Relaxed surfaces of Cr2BeO4 (Fd-3m)

Miller indices refer to the conventional cell with roughly a = 8.0 Å. A slab's termination, or an adsorbate's site, needn't be the most stable one. Unless it was free, the lattice is the bulk crystal's, which may come from another functional.

A (111) slab (12 Be, 24 Cr and 48 O atoms), relaxed in r2SCAN:
84
Lattice="5.5772 0 0 0 9.6818 0 0 0 27.9566" pbc="T T F"
Cr 5.525 4.872 7.157
Be 2.799 3.222 8.208
O 1.455 4.046 8.236
O 4.169 4.064 8.231
O 0.013 6.486 8.201
Be 0.028 8.114 8.211
O 2.781 1.708 8.333
O 4.264 8.832 8.349
O 5.561 1.659 8.412
O 2.776 6.471 8.408
O 1.377 8.875 8.386
Cr 1.416 0.827 9.337
Cr 2.826 8.124 9.341
Cr 4.153 0.806 9.369
Cr 0.042 3.237 9.449
Cr 4.187 5.701 9.431
Cr 1.403 5.666 9.455
O 0.007 0.034 10.558
O 2.785 0.025 10.553
O 1.419 2.442 10.564
O 4.166 2.47 10.55
O 2.801 4.857 10.567
O 5.573 4.867 10.587
O 1.374 7.301 10.552
O 4.181 7.292 10.565
Be 5.576 8.127 11.148
Be 2.796 3.244 11.162
Cr 5.553 1.644 11.678
Cr 2.751 6.496 11.703
Be 2.789 0.042 12.239
Be 5.574 4.875 12.272
O 4.173 0.846 12.839
O 1.404 0.852 12.822
O 0.006 3.27 12.829
O 2.777 3.274 12.835
O 4.186 5.695 12.833
O 2.794 8.113 12.826
O 5.563 8.116 12.831
O 1.38 5.681 12.852
Cr 0.023 0.046 13.971
Cr 1.391 2.448 13.996
Cr 4.18 2.481 13.96
Cr 2.812 4.883 13.985
Cr 1.39 7.319 13.958
Cr 4.179 7.291 13.998
O 2.795 1.658 15.128
O 5.566 1.654 15.122
O 1.384 4.082 15.118
O 4.192 4.077 15.134
O 0.005 6.497 15.13
O 2.775 6.494 15.126
O 1.398 8.915 15.124
O 4.169 8.929 15.105
Be 2.785 0.053 15.684
Be 0.001 4.886 15.717
Cr 2.764 3.284 16.278
Cr 5.54 8.114 16.254
Be 0.008 1.685 16.795
Be 2.787 6.483 16.809
O 0.013 0.071 17.389
O 2.784 0.061 17.369
O 1.377 2.458 17.406
O 4.207 2.486 17.392
O 2.796 4.894 17.399
O 5.574 4.903 17.404
O 1.392 7.318 17.391
O 4.163 7.309 17.405
Cr 2.83 1.691 18.508
Cr 1.398 8.909 18.525
Cr 4.191 8.944 18.501
Cr 1.364 4.122 18.587
Cr 4.204 4.101 18.62
Cr 0.037 6.487 18.615
O 2.772 3.27 19.545
O 5.564 8.139 19.548
O 5.57 3.22 19.623
O 4.166 5.735 19.571
O 1.475 5.778 19.607
O 1.381 0.864 19.726
O 4.243 0.882 19.72
Be 0.01 1.706 19.749
Be 2.816 6.496 19.745
O 2.802 8.124 19.756
Cr 2.736 0.057 20.8

A (111) slab (12 Be, 24 Cr and 48 O atoms), relaxed in r2SCAN:
84
Lattice="5.5772 0 0 0 9.6818 0 0 0 27.9566" pbc="T T F"
Cr 5.526 4.878 7.152
Be 2.807 3.217 8.212
O 1.472 4.056 8.244
O 4.177 4.065 8.242
O 0.006 6.485 8.204
Be 5.569 8.122 8.195
O 2.807 1.702 8.314
O 1.35 8.864 8.3
O 4.238 8.854 8.321
O 0.044 1.64 8.442
O 2.775 6.52 8.454
Cr 1.451 0.78 9.321
Cr 4.166 0.798 9.358
Cr 4.19 5.705 9.44
Cr 2.783 8.169 9.351
Cr 0.059 3.243 9.454
Cr 1.401 5.677 9.46
O 4.179 2.466 10.549
O 0.015 0.022 10.555
O 2.778 0.024 10.568
O 1.434 2.423 10.558
O 2.799 4.862 10.572
O 5.574 4.87 10.588
O 1.352 7.314 10.553
O 4.162 7.306 10.558
Be 5.563 8.13 11.144
Be 2.805 3.238 11.158
Cr 5.563 1.636 11.672
Cr 2.741 6.505 11.698
Be 2.787 0.043 12.274
Be 5.572 4.875 12.273
O 1.407 0.847 12.831
O 4.175 0.845 12.84
O 0.009 3.267 12.825
O 2.778 3.272 12.833
O 4.18 5.7 12.826
O 2.788 8.117 12.83
O 5.555 8.117 12.834
O 1.375 5.682 12.851
Cr 0.021 0.044 13.977
Cr 1.393 2.448 13.998
Cr 4.181 2.481 13.958
Cr 2.809 4.884 13.979
Cr 1.383 7.32 13.958
Cr 4.172 7.29 13.998
O 2.798 1.661 15.131
O 5.567 1.656 15.124
O 1.386 4.083 15.117
O 4.195 4.081 15.126
O 2.766 6.493 15.123
O 5.576 6.493 15.126
O 1.392 8.91 15.131
O 4.164 8.928 15.106
Be 2.783 0.054 15.684
Be 5.576 4.886 15.683
Cr 2.775 3.292 16.284
Cr 5.529 8.105 16.259
Be 0.016 1.691 16.799
Be 2.774 6.48 16.812
O 0.01 0.066 17.385
O 2.786 0.058 17.368
O 1.39 2.462 17.407
O 4.222 2.505 17.398
O 2.803 4.906 17.402
O 5.567 4.904 17.389
O 1.374 7.304 17.399
O 4.14 7.296 17.403
Cr 2.847 1.685 18.502
Cr 1.402 8.906 18.516
Cr 4.19 8.934 18.497
Cr 1.377 4.13 18.598
Cr 4.239 4.148 18.635
Cr 5.572 6.442 18.606
O 2.832 3.288 19.514
O 5.563 8.09 19.503
O 0.018 3.226 19.643
O 1.449 5.756 19.636
O 1.388 0.863 19.714
O 4.26 0.872 19.712
Be 0.018 1.711 19.745
O 4.139 5.746 19.657
Be 2.781 6.489 19.761
O 2.794 8.125 19.753
Cr 2.737 0.05 20.805

A (111) slab (12 Be, 24 Cr and 48 O atoms), relaxed in r2SCAN with the first 28 atoms held:
84
Lattice="5.5772 0 0 0 9.6818 0 0 0 27.3868" pbc="T T F"
Cr 2.762 0.022 11.699
Cr 5.551 4.863 11.699
Be 2.789 3.251 12.269
Be 0 8.092 12.269
O 2.798 1.646 12.829
O 5.568 1.646 12.829
O 1.406 4.065 12.831
O 4.172 4.054 12.846
O 0.009 6.486 12.829
O 2.779 6.487 12.829
O 1.383 8.895 12.846
O 4.194 8.906 12.831
Cr 4.183 0.821 14
Cr 1.394 0.851 13.957
Cr 0.026 3.256 13.978
Cr 1.394 5.662 14
Cr 4.183 5.692 13.957
Cr 2.815 8.097 13.978
O 0.009 0.026 15.127
O 2.779 0.026 15.127
O 1.406 2.448 15.126
O 4.172 2.459 15.11
O 2.798 4.867 15.127
O 5.568 4.867 15.127
O 1.383 7.299 15.11
O 4.194 7.289 15.126
Be 2.789 3.262 15.688
Be 0 8.103 15.688
Cr 2.779 3.132 7.062
Cr 5.568 7.973 7.062
O 0.012 0.06 8.219
Be 0.022 1.613 8.192
O 1.373 2.415 8.239
O 4.238 2.409 8.215
O 2.801 4.901 8.219
Be 2.81 6.454 8.192
O 1.45 7.249 8.215
O 4.162 7.256 8.239
O 2.774 0.017 8.402
O 5.563 4.858 8.402
Cr 2.822 1.618 9.432
Cr 4.176 4.035 9.425
Cr 1.411 4.073 9.399
Cr 0.033 6.459 9.432
Cr 1.387 8.876 9.425
Cr 4.199 8.914 9.399
O 1.372 0.835 10.543
O 0.011 3.233 10.549
O 4.16 5.676 10.543
O 2.8 8.073 10.549
O 4.211 0.826 10.562
O 2.782 3.236 10.571
O 1.422 5.667 10.562
O 5.571 8.077 10.571
Be 0.003 1.64 11.177
Be 2.791 6.481 11.177
Cr 5.549 1.652 16.279
Cr 2.76 6.493 16.279
Be 2.79 0.034 16.83
Be 0.002 4.875 16.83
O 4.171 0.838 17.389
O 1.385 0.856 17.395
O 0.009 3.261 17.387
O 2.797 3.276 17.387
O 1.382 5.679 17.389
O 4.174 5.697 17.395
O 0.008 8.117 17.387
O 2.797 8.102 17.387
Cr 0.021 0.023 18.603
Cr 1.432 2.467 18.602
Cr 4.159 2.483 18.575
Cr 2.809 4.864 18.603
Cr 1.37 7.324 18.575
Cr 4.221 7.307 18.602
O 5.557 1.646 19.51
O 1.374 4.082 19.525
O 2.768 6.487 19.51
O 4.162 8.923 19.525
O 2.785 1.587 19.564
O 4.245 4.114 19.576
O 5.573 6.428 19.564
O 1.457 8.955 19.576
Be 2.792 0.039 19.718
Be 0.004 4.88 19.718

A (310) slab (20 Be, 40 Cr and 80 O atoms, net moment 0.9 μB), relaxed in r2SCAN with the first 56 atoms held:
140
Lattice="7.9141 0 0 0 12.4709 0 0 0 26.1651" pbc="T T F"
Be 2.968 0.624 10.896
O 1.979 3.745 10.881
Cr 3.957 3.718 10.907
O 5.935 3.755 10.902
Be 4.946 6.859 10.896
O 1.979 9.973 10.91
Cr 3.957 10 10.884
O 5.935 9.963 10.89
O 0 5.598 11.516
Cr 1.979 5.624 11.543
O 3.957 5.618 11.506
O 0 11.841 11.533
Cr 5.936 11.836 11.496
O 3.957 11.862 11.523
O 1.978 1.234 12.137
Cr 0 1.27 12.131
Be 6.925 4.365 12.143
O 1.978 7.496 12.149
O 5.936 7.486 12.128
Be 0.989 10.6 12.143
O 5.936 1.244 12.157
Cr 0 7.459 12.154
Cr 1.979 3.106 12.743
O 0 3.132 12.77
O 3.957 3.112 12.78
O 3.957 9.339 12.763
O 0 9.359 12.753
Cr 5.936 9.365 12.79
Be 4.946 1.871 13.39
O 1.979 4.985 13.404
Cr 3.957 5.012 13.378
O 5.935 4.975 13.384
Be 2.968 8.106 13.39
O 1.979 11.227 13.375
Cr 3.957 11.2 13.402
O 5.935 11.237 13.396
O 0 0.609 14.01
Cr 1.979 0.635 14.037
O 3.957 0.629 14
Cr 5.936 6.847 13.99
O 0 6.853 14.027
O 3.957 6.873 14.017
Cr 0 2.471 14.649
O 1.978 2.508 14.643
O 5.936 2.498 14.623
Be 0.989 5.612 14.637
O 1.978 8.716 14.631
Cr 0 8.753 14.625
Be 6.925 11.847 14.637
O 5.936 8.726 14.651
O 0 4.371 15.247
Cr 1.979 10.589 15.237
O 3.957 4.35 15.257
Cr 5.936 4.376 15.284
O 0 10.615 15.264
O 3.957 10.594 15.274
O 6.29 5.022 7.181
O 2.123 5.68 7.183
O 1.586 11.214 7.183
O 5.754 11.873 7.194
Cr 0.337 4.99 7.254
Cr 7.539 11.207 7.26
O 3.682 0.641 7.714
Cr 1.821 0.602 7.813
O 7.795 0.583 7.81
O 4.205 6.845 7.767
O 0.09 6.88 7.768
Be 1.64 7.098 7.805
Cr 6.063 6.85 7.886
Be 6.225 0.774 7.967
Be 4.453 11.762 7.99
Be 3.358 5.552 8.104
O 2.135 8.549 8.331
O 5.773 2.306 8.368
Cr 3.788 2.403 8.433
O 1.891 2.47 8.375
O 6.026 8.721 8.404
Cr 4.138 8.605 8.45
O 4.01 4.314 8.912
Cr 5.998 4.257 8.919
Cr 1.9 10.512 8.949
O 3.881 10.545 8.871
O 0.046 4.302 9.059
O 7.846 10.518 9.069
Be 1.01 3.075 9.614
Be 6.904 9.301 9.647
O 1.959 12.414 9.623
O 5.995 0.099 9.668
O 5.944 6.162 9.658
Cr 7.899 6.219 9.674
O 1.929 6.285 9.7
Cr 0.012 12.406 9.721
O 3.916 1.846 10.27
Cr 5.921 1.91 10.329
O 7.909 1.857 10.264
O 0.01 8.093 10.284
Cr 1.988 8.114 10.282
O 3.988 8.101 10.285
Be 2.938 3.132 15.822
O 1.993 0 15.878
Cr 3.955 0.02 15.872
O 1.993 6.236 15.851
Cr 3.961 6.215 15.907
O 5.913 6.248 15.854
Be 4.995 9.353 15.865
O 5.92 12.468 15.859
O 3.925 1.893 16.501
Cr 5.943 1.874 16.505
O 3.979 8.11 16.479
O 0.02 8.17 16.519
O 7.894 1.937 16.555
Cr 1.972 8.124 16.554
Be 0.923 0.613 17.121
O 1.966 3.738 17.059
Be 6.949 6.908 17.142
O 2.039 10.006 17.15
O 5.958 10.003 17.077
O 5.887 3.756 17.184
Cr 7.895 3.912 17.2
Cr 0.047 10.063 17.252
O 7.909 5.746 17.613
O 7.895 11.94 17.63
Cr 1.858 5.668 17.664
Cr 6.048 11.905 17.702
O 3.911 5.564 17.805
O 3.992 11.828 17.787
Be 4.618 4.18 18.065
Be 3.293 10.405 18.059
O 1.933 1.177 18.344
O 5.764 1.205 18.317
Cr 3.888 1.259 18.31
O 2.109 7.392 18.328
O 5.935 7.417 18.316
Cr 4.039 7.553 18.307
Cr 1.951 2.905 18.747
Cr 6.021 9.192 18.807
O 3.816 3.121 18.934
O 4.04 9.358 18.911
O 0.444 3.602 19.087
O 7.624 9.786 19.113

A (210) slab (12 Be, 24 Cr and 48 O atoms, net moment 2 μB), relaxed in r2SCAN with the first 34 atoms held:
84
Lattice="7.8873 0 0 3.9436 8.8422 0 0 0 24.8954" pbc="T T F"
O 3.929 0.011 10.684
Cr 5.897 0.004 10.699
O 7.889 0.019 10.67
O 1.987 4.434 10.681
O 5.914 4.427 10.696
Cr 7.906 4.441 10.666
Be 4.93 3.108 11.124
Cr 5.897 6.212 11.549
O 1.987 1.782 11.566
O 5.914 1.789 11.552
Cr 7.906 1.775 11.582
O 3.929 6.205 11.564
O 7.889 6.197 11.578
Be 2.958 0.458 12.006
O 3.945 3.56 12.435
O 7.873 3.553 12.449
Cr 3.962 7.983 12.431
O 5.93 7.975 12.446
Cr 1.953 3.545 12.464
O 9.858 7.968 12.461
Be 8.873 6.65 12.889
O 3.929 0.904 13.329
Cr 5.897 0.912 13.314
O 7.889 0.897 13.343
Cr 3.962 5.316 13.347
O 5.93 5.324 13.331
O 9.858 5.331 13.317
Be 6.901 3.999 13.771
O 1.97 2.668 14.226
Cr 3.962 2.682 14.196
O 5.93 2.675 14.211
O 3.929 7.095 14.214
Cr 5.897 7.087 14.229
O 7.889 7.102 14.199
O 3.573 1.826 7.196
O 7.792 2.541 7.277
Cr 1.618 1.752 7.365
O 4.159 8.207 7.948
O 1.919 3.541 8.032
Be 8.283 3.907 7.995
O 5.726 3.546 8.103
O 8.22 7.963 8.09
Cr 10.279 8.014 8.112
Cr 3.869 3.519 8.156
Be 6.694 2.298 8.393
Cr 3.984 0.856 8.824
O 5.969 0.901 8.845
O 7.765 5.184 8.811
O 3.858 5.292 8.941
O 2.002 0.882 8.989
Cr 5.736 5.231 8.969
Be 4.973 8.392 9.304
O 5.939 7.062 9.742
Cr 7.942 7.054 9.732
O 3.938 2.641 9.839
Cr 1.985 2.654 9.838
O 7.886 2.688 9.835
O 9.94 7.083 9.764
Be 2.985 5.738 10.222
Be 0.98 1.367 14.587
O 1.956 0.018 15.091
O 5.915 0.076 15.14
O 3.977 4.443 15.111
O 7.9 4.446 15.06
Cr 7.918 8.84 15.136
Cr 9.869 4.504 15.192
Be 10.778 7.5 15.517
O 7.888 1.777 15.899
Cr 7.981 6.224 15.907
O 9.867 6.264 15.913
O 3.904 1.787 16.01
O 5.92 6.198 16.006
Cr 5.894 1.891 16.091
Be 5.204 4.786 16.069
O 5.976 3.684 16.777
Cr 7.911 3.664 16.801
O 3.892 7.906 16.806
O 7.742 7.905 16.823
Cr 5.875 8.007 16.801
Be 2.617 2.119 16.934
O 1.948 3.497 16.879
Cr 7.873 0.713 17.394
O 1.812 0.934 17.665
O 6.407 1.327 17.956

A (100) slab (8 Be, 16 Cr and 32 O atoms, net moment 0.9 μB), relaxed in r2SCAN with the first 21 atoms held:
56
Lattice="5.5772 0 0 0 5.5772 0 0 0 29.1191" pbc="T T F"
Be 1.394 2.789 12.087
O 2.777 0.009 13.076
Cr 4.209 1.394 13.076
O 0.011 2.798 13.076
O 2.777 2.779 13.076
Cr 4.157 4.183 13.076
O 0.011 5.568 13.076
Be 1.394 0 14.065
O 1.404 1.383 15.054
O 4.173 1.383 15.054
Cr 0 2.762 15.054
Cr 2.789 2.815 15.054
O 1.385 4.194 15.054
O 4.192 4.194 15.054
Be 4.183 0 16.044
O 2.8 0.009 17.033
Cr 1.368 1.394 17.033
O 2.8 2.779 17.033
O 5.566 2.798 17.033
Cr 1.42 4.183 17.033
O 5.566 5.568 17.033
O 4.193 1.418 7.171
O 1.413 1.553 7.211
Cr 2.862 2.782 7.242
Cr 5.504 2.795 7.243
O 1.375 4.024 7.211
O 4.174 4.159 7.171
Be 4.183 0 8.026
O 2.786 0.014 9.119
Cr 1.363 1.392 9.103
Cr 1.425 4.185 9.103
O 0.002 5.563 9.119
O 2.812 2.778 9.151
O 5.554 2.798 9.151
Be 4.183 2.788 10.129
Cr 0.006 0.024 11.081
O 1.402 1.405 11.111
O 4.174 1.406 11.112
O 1.387 4.172 11.111
O 4.192 4.171 11.112
Cr 2.783 5.552 11.081
Be 4.184 2.743 17.987
O 4.174 1.413 18.927
Cr 5.488 0.034 18.976
O 1.406 1.325 19.037
O 4.198 4.113 18.985
Cr 2.882 5.565 18.973
O 1.395 4.262 19.159
Be 1.403 2.417 20.243
Be 1.397 4.81 20.772
Cr 4.184 3.895 20.888
O 0.05 2.667 21.047
O 2.828 5.387 20.986
O 5.544 5.376 20.988
O 2.747 2.666 21.058
Cr 4.196 1.326 21.174

A (100) slab (16 Be, 32 Cr and 64 O atoms), relaxed in r2SCAN:
112
Lattice="5.5772 0 0 0 11.1543 0 0 0 30.1086" pbc="T T F"
O 4.176 1.369 7.221
O 1.41 1.528 7.206
Cr 2.86 2.801 7.229
Cr 5.506 2.776 7.229
O 1.379 4.049 7.206
O 4.19 4.208 7.221
Be 4.163 0.368 8.375
Be 4.202 5.209 8.375
Cr 1.357 1.405 9.099
Cr 1.432 4.172 9.099
O 0.016 5.585 9.116
O 2.807 5.603 9.107
O 0.003 8.363 9.12
O 2.786 8.368 9.12
O 2.773 11.147 9.116
O 5.559 11.129 9.107
O 2.822 2.774 9.161
O 5.544 2.803 9.161
Cr 1.391 7.078 9.165
Cr 1.397 9.654 9.165
Be 4.183 8.366 10.025
Be 4.183 2.789 10.152
Cr 0.005 0.028 11.097
O 1.4 1.404 11.117
O 4.172 1.398 11.102
O 1.388 4.173 11.117
O 4.193 4.179 11.102
Cr 2.784 5.55 11.097
Cr 0.009 5.599 11.097
O 1.408 6.989 11.078
O 4.174 6.97 11.096
O 1.38 9.743 11.078
O 4.191 9.762 11.096
Cr 2.78 11.132 11.097
Be 1.394 2.789 12.086
Be 1.394 8.366 12.096
O 2.775 0.004 13.075
Cr 4.208 1.389 13.083
O 0.005 2.798 13.083
O 2.783 2.779 13.083
Cr 4.158 4.188 13.083
O 0.014 5.573 13.075
O 2.775 5.591 13.076
Cr 4.209 6.974 13.065
O 0.017 8.375 13.067
O 2.772 8.357 13.067
Cr 4.157 9.758 13.065
O 0.013 11.141 13.076
Be 1.394 0.003 14.067
Be 1.394 5.574 14.067
Cr 0 8.34 15.05
Cr 2.788 8.391 15.05
O 1.404 1.385 15.058
O 4.174 1.382 15.057
Cr 0 2.763 15.059
Cr 2.789 2.814 15.059
O 1.385 4.193 15.058
O 4.192 4.196 15.057
O 1.404 6.959 15.052
O 4.174 6.962 15.05
O 1.385 9.773 15.052
O 4.192 9.77 15.05
Be 4.183 5.58 16.042
Be 4.183 11.151 16.042
O 2.802 0.014 17.033
Cr 1.369 1.396 17.043
O 2.805 2.78 17.041
O 5.56 2.798 17.041
Cr 1.42 4.181 17.043
O 2.802 5.581 17.033
O 5.564 5.564 17.033
Cr 1.369 6.966 17.026
O 2.794 8.356 17.025
O 5.572 8.375 17.025
Cr 1.42 9.765 17.026
O 5.564 11.15 17.033
Be 4.183 2.789 18.013
Be 4.183 8.366 18.022
Cr 5.568 0.022 19.012
O 1.403 1.393 19.013
O 4.169 1.411 19.03
O 1.386 4.185 19.013
O 4.197 4.166 19.03
Cr 2.797 5.555 19.012
Cr 5.572 5.605 19.011
O 1.405 6.976 19.007
O 4.177 6.981 18.992
O 1.384 9.756 19.007
O 4.189 9.751 18.992
Cr 2.793 11.127 19.011
Be 1.394 8.366 19.957
Be 1.394 2.789 20.083
Cr 4.186 1.501 20.944
Cr 4.18 4.077 20.944
O 0.034 8.381 20.947
O 2.755 8.351 20.947
O 2.77 0.025 21.002
O 5.562 0.007 20.992
O 2.792 2.791 20.989
O 5.574 2.786 20.989
O 0.018 5.552 21.002
O 2.804 5.57 20.992
Cr 4.22 6.982 21.01
Cr 4.145 9.75 21.01
Be 1.414 5.945 21.734
Be 1.375 10.786 21.734
O 1.401 6.946 22.888
O 4.167 7.106 22.903
Cr 0.071 8.353 22.88
Cr 2.717 8.378 22.88
O 4.198 9.626 22.903
O 1.388 9.785 22.888
